Relaxed point defects in Nb4N5 (I4/m)

Each is one defect in a periodic cell, named by the atoms that it adds and removes. Nearby atoms may have rearranged, and its site needn't be the most stable one. Unless it was free, the lattice is the bulk crystal's, which may come from another functional.

One interstitial N atom (N41Nb32), relaxed in r2SCAN with the lattice free:
73
Lattice="-6.8971 6.8971 0 6.8971 6.8971 0 0 -6.8971 -8.5542" pbc="T T T"
N 3.454 3.436 -7.156
Nb 1.487 -2.751 -6.435
N -0.655 -2.159 -6.435
Nb -2.724 -1.555 -6.435
N 2.141 -0.628 -6.435
N -2.131 0.603 -6.435
N 4.756 0.647 -6.435
Nb -4.153 1.469 -6.435
Nb 2.734 1.53 -6.435
N -6.277 2.124 -6.435
N 0.665 2.134 -6.435
Nb -1.477 2.727 -6.435
Nb 5.36 2.716 -6.435
N -3.444 3.436 -6.435
Nb 1.548 4.156 -6.435
N -0.611 4.749 -6.435
Nb -2.734 5.403 -6.435
N 2.152 6.225 -6.435
N 3.454 3.436 -5.714
Nb -0.698 -1.951 -4.286
Nb 1.967 -0.758 -4.292
N 0.005 -0.012 -4.301
Nb -1.957 0.733 -4.292
N 2.79 1.234 -4.286
N -4.068 1.33 -4.292
Nb 0.708 1.927 -4.286
N -1.337 2.812 -4.292
N 5.656 2.772 -4.286
N -5.55 4.06 -4.292
N 1.251 4.1 -4.286
Nb -0.741 4.923 -4.292
N -2.82 5.543 -4.292
N 4.117 5.639 -4.286
Nb 1.944 6.182 -4.286
N 0.005 6.885 -4.301
Nb -1.934 7.588 -4.286
Nb 0.751 8.847 -4.292
N -2.12 0.629 -2.154
Nb 2.735 1.48 -2.153
N 0.647 2.112 -2.162
Nb -1.488 2.718 -2.163
N 3.454 3.436 -2.201
Nb -5.399 4.155 -2.163
Nb 1.498 4.155 -2.153
N -0.636 4.76 -2.154
N 6.261 4.76 -2.162
Nb -2.725 5.392 -2.163
Nb 4.172 5.392 -2.153
N -4.767 6.243 -2.154
N 2.13 6.243 -2.162
N -2.12 7.526 -2.162
Nb 2.735 8.377 -2.163
N 0.647 9.009 -2.154
Nb -1.488 9.615 -2.153
N -3.444 3.436 -2.115
Nb 0.751 1.95 -0.025
N -1.241 2.772 -0.03
N 1.347 4.06 -0.024
Nb -0.698 4.946 -0.03
N 4.078 5.543 -0.024
N -2.78 5.639 -0.03
Nb 1.967 6.139 -0.025
Nb -4.953 6.182 -0.03
N -6.892 6.885 -0.015
N 0.005 6.885 -0.015
Nb -1.957 7.631 -0.025
Nb 4.963 7.588 -0.03
N 2.79 8.131 -0.03
N -4.068 8.227 -0.024
Nb 0.708 8.824 -0.03
N -1.337 9.709 -0.024
N 1.251 10.997 -0.03
Nb -0.741 11.82 -0.025
